Relaxed structures: Fm-3m SrF2(111) on P4/nmm ThOTe(001)

6 cells of SrF2(111) on 5 of ThOTe(001), with [10-1] along [100]; the film is strained by +1.2% and −2.6% in the plane and +0.8% along its normal. The learned potential PET-MAD placed the film on the substrate, for up to three pairs of terminations. DFT then relaxed up to 6 Å on each side of the interface, with the rest of the substrate held and the rest of the film rigid, and the same atoms of each slab alone.

The interface (72 F, 30 O, 36 Sr, 30 Te and 30 Th atoms), relaxed in r2SCAN+rVV10:
198
Lattice="4.1307 0 0 0 20.6536 0 0 0 56" pbc="T T F"
Te 2.063 0 7.005
Te 2.063 4.131 7.005
Te 2.063 8.262 7.005
Te 2.063 12.392 7.005
Te 2.063 16.523 7.005
Th 4.127 2.065 8.556
Th 4.127 6.196 8.556
Th 4.127 10.326 8.556
Th 4.127 14.457 8.556
Th 4.127 18.588 8.556
O 0 -0.001 9.797
O 2.065 2.066 9.799
O 0 4.13 9.797
O 2.065 6.196 9.799
O 0 8.261 9.797
O 2.065 10.327 9.799
O 0 12.391 9.797
O 2.065 14.458 9.799
O 0 16.522 9.797
O 2.065 18.588 9.799
Th 2.063 0.001 11.066
Th 2.063 4.132 11.066
Th 2.063 8.262 11.066
Th 2.063 12.393 11.066
Th 2.063 16.524 11.066
Te 0 2.065 12.534
Te 0 6.196 12.534
Te 0 10.327 12.534
Te 0 14.457 12.534
Te 0 18.588 12.534
Te 2.065 0 14.662
Te 2.065 4.131 14.662
Te 2.065 8.261 14.662
Te 2.065 12.392 14.662
Te 2.065 16.523 14.662
Th 0 2.065 16.15
Th 0 6.196 16.15
Th 0 10.327 16.15
Th 0 14.457 16.15
Th 0 18.588 16.15
O 0 0 17.431
O 2.065 2.065 17.431
O 0 4.131 17.431
O 2.065 6.196 17.431
O 0 8.261 17.431
O 2.065 10.327 17.431
O 0 12.392 17.431
O 2.065 14.457 17.431
O 0 16.523 17.431
O 2.065 18.588 17.431
Th 2.065 0 18.712
Th 2.065 4.131 18.712
Th 2.065 8.261 18.712
Th 2.065 12.392 18.712
Th 2.065 16.523 18.712
Te 0 2.065 20.2
Te 0 6.196 20.2
Te 0 10.327 20.2
Te 0 14.457 20.2
Te 0 18.588 20.2
Te 2.065 0 22.328
Te 2.065 4.131 22.328
Te 2.065 8.261 22.328
Te 2.065 12.392 22.328
Te 2.065 16.523 22.328
Th 0.001 2.062 23.814
Th 0.002 6.192 23.81
Th 4.129 10.329 23.812
Th 0.002 14.463 23.811
Th 0 18.591 23.813
O 4.126 -0.001 25.084
O 2.063 2.065 25.087
O 0.004 4.125 25.087
O 2.075 6.194 25.084
O 4.128 8.256 25.088
O 2.051 10.327 25.079
O 4.129 12.399 25.086
O 2.075 14.46 25.084
O 0.004 16.528 25.085
O 2.062 18.59 25.088
Th 2.064 8.257 26.344
Th 2.061 12.397 26.346
Th 2.061 -0.001 26.359
Th 2.071 4.125 26.352
Th 2.071 16.528 26.354
Te 4.118 2.056 27.937
Te 0.033 6.184 27.934
Te 4.09 10.33 27.917
Te 0.028 14.472 27.927
Te 4.124 18.595 27.936
F 0.982 3.398 30.821
F 0.98 17.088 30.798
F 2.98 20.572 30.761
F 2.974 6.825 30.879
F 0.992 10.226 30.917
F 2.975 13.635 30.852
Sr 0.935 1.057 31.602
Sr 0.934 14.799 31.639
Sr 3.023 18.256 31.603
Sr 3.026 4.503 31.651
Sr 0.933 7.928 31.69
Sr 3.032 11.359 31.69
F 3.013 2.175 32.474
F 0.947 5.616 32.516
F 3.015 9.053 32.537
F 0.95 12.502 32.522
F 3.012 15.945 32.482
F 0.947 19.392 32.46
F 0.947 1.072 34.096
F 3.014 4.51 34.124
F 0.947 7.953 34.149
F 3.016 11.401 34.148
F 0.946 14.847 34.121
F 3.014 18.289 34.096
Sr 3.012 2.198 34.967
Sr 0.949 5.641 34.986
Sr 3.013 9.087 34.994
Sr 0.95 12.533 34.987
Sr 3.012 15.974 34.968
Sr 0.949 19.413 34.96
F 0.948 3.331 35.82
F 3.013 6.774 35.82
F 0.948 10.216 35.82
F 3.013 13.658 35.82
F 0.948 17.1 35.82
F 3.013 20.543 35.82
F 3.014 2.223 37.481
F 0.948 5.665 37.481
F 3.014 9.108 37.481
F 0.948 12.55 37.481
F 3.014 15.992 37.481
F 0.948 19.434 37.481
Sr 0.948 3.351 38.332
Sr 3.014 6.794 38.332
Sr 0.948 10.236 38.332
Sr 3.014 13.678 38.332
Sr 0.948 17.12 38.332
Sr 3.014 20.563 38.332
F 0.948 1.036 39.182
F 3.013 4.479 39.182
F 0.948 7.921 39.182
F 3.013 11.363 39.182
F 0.948 14.805 39.182
F 3.013 18.248 39.182
F 0.948 3.37 40.842
F 3.014 6.813 40.842
F 0.948 10.255 40.842
F 3.014 13.697 40.842
F 0.948 17.14 40.842
F 3.014 20.582 40.842
Sr 0.948 1.057 41.693
Sr 3.014 4.499 41.693
Sr 0.948 7.941 41.693
Sr 3.014 11.383 41.693
Sr 0.948 14.826 41.693
Sr 3.014 18.268 41.693
F 3.013 2.184 42.544
F 0.948 5.626 42.544
F 3.013 9.068 42.544
F 0.948 12.511 42.544
F 3.013 15.953 42.544
F 0.948 19.395 42.544
F 0.948 1.076 44.204
F 3.014 4.518 44.204
F 0.948 7.96 44.204
F 3.014 11.402 44.204
F 0.948 14.845 44.204
F 3.014 18.287 44.204
Sr 3.011 2.203 45.057
Sr 0.946 5.645 45.057
Sr 3.011 9.088 45.057
Sr 0.946 12.53 45.057
Sr 3.011 15.972 45.057
Sr 0.946 19.414 45.057
F 0.949 3.331 45.912
F 3.014 6.773 45.912
F 0.949 10.215 45.912
F 3.014 13.658 45.912
F 0.949 17.1 45.912
F 3.014 20.542 45.912
F 3.016 2.229 47.542
F 0.951 5.672 47.542
F 3.016 9.114 47.542
F 0.951 12.556 47.542
F 3.016 15.998 47.542
F 0.951 19.441 47.542
Sr 0.95 3.358 48.399
Sr 3.015 6.8 48.399
Sr 0.95 10.243 48.399
Sr 3.015 13.685 48.399
Sr 0.95 17.127 48.399
Sr 3.015 20.57 48.399
F 0.952 1.053 49.235
F 3.017 4.496 49.235
F 0.952 7.938 49.235
F 3.017 11.38 49.235
F 0.952 14.822 49.235
F 3.017 18.265 49.235

The strained slab of Fm-3m SrF2(111) alone (72 F and 36 Sr atoms), relaxed in r2SCAN+rVV10:
108
Lattice="4.1307 0 0 0 20.6536 0 0 0 32" pbc="T T F"
F 0.939 3.349 6.778
F 3.004 6.792 6.78
F 0.938 10.233 6.777
F 3.005 13.676 6.779
F 0.94 17.119 6.779
F 3.005 20.56 6.776
Sr 0.937 1.044 7.614
Sr 3.003 4.486 7.616
Sr 0.937 7.929 7.614
Sr 3.002 11.37 7.615
Sr 0.937 14.813 7.616
Sr 3.002 18.256 7.615
F 3.003 2.171 8.47
F 0.939 5.615 8.473
F 3.003 9.057 8.471
F 0.939 12.498 8.472
F 3.005 15.942 8.472
F 0.938 19.385 8.471
F 0.938 1.073 10.1
F 3.005 4.514 10.1
F 0.94 7.96 10.1
F 3.004 11.4 10.1
F 0.939 14.841 10.101
F 3.003 18.284 10.099
Sr 3.001 2.2 10.957
Sr 0.937 5.641 10.957
Sr 3.001 9.085 10.957
Sr 0.937 12.527 10.957
Sr 3.002 15.969 10.957
Sr 0.936 19.412 10.957
F 0.937 3.328 11.809
F 3.003 6.771 11.809
F 0.937 10.213 11.809
F 3.003 13.655 11.809
F 0.937 17.097 11.809
F 3.003 20.54 11.809
F 3.003 2.22 13.469
F 0.938 5.662 13.469
F 3.003 9.105 13.469
F 0.938 12.547 13.469
F 3.003 15.989 13.469
F 0.938 19.431 13.469
Sr 0.937 3.348 14.32
Sr 3.003 6.791 14.32
Sr 0.937 10.233 14.32
Sr 3.003 13.675 14.32
Sr 0.937 17.117 14.32
Sr 3.003 20.56 14.32
F 0.937 1.033 15.17
F 3.003 4.476 15.17
F 0.937 7.918 15.17
F 3.003 11.36 15.17
F 0.937 14.802 15.17
F 3.003 18.245 15.17
F 0.938 3.368 16.831
F 3.003 6.81 16.831
F 0.938 10.252 16.831
F 3.003 13.694 16.831
F 0.938 17.137 16.831
F 3.003 20.579 16.831
Sr 0.937 1.054 17.682
Sr 3.003 4.496 17.682
Sr 0.937 7.938 17.682
Sr 3.003 11.38 17.682
Sr 0.937 14.823 17.682
Sr 3.003 18.265 17.682
F 3.003 2.181 18.532
F 0.937 5.623 18.532
F 3.003 9.065 18.532
F 0.937 12.508 18.532
F 3.003 15.95 18.532
F 0.937 19.392 18.532
F 0.938 1.073 20.192
F 3.003 4.515 20.192
F 0.938 7.957 20.192
F 3.003 11.4 20.192
F 0.938 14.842 20.192
F 3.003 18.284 20.192
Sr 3 2.2 21.045
Sr 0.935 5.642 21.045
Sr 3 9.085 21.045
Sr 0.935 12.527 21.045
Sr 3 15.969 21.045
Sr 0.935 19.411 21.045
F 0.938 3.328 21.901
F 3.004 6.77 21.901
F 0.938 10.212 21.901
F 3.004 13.655 21.901
F 0.938 17.097 21.901
F 3.004 20.539 21.901
F 3.006 2.226 23.53
F 0.94 5.669 23.53
F 3.006 9.111 23.53
F 0.94 12.553 23.53
F 3.006 15.995 23.53
F 0.94 19.438 23.53
Sr 0.939 3.355 24.388
Sr 3.005 6.797 24.388
Sr 0.939 10.24 24.388
Sr 3.005 13.682 24.388
Sr 0.939 17.124 24.388
Sr 3.005 20.567 24.388
F 0.941 1.05 25.224
F 3.007 4.493 25.224
F 0.941 7.935 25.224
F 3.007 11.377 25.224
F 0.941 14.819 25.224
F 3.007 18.262 25.224
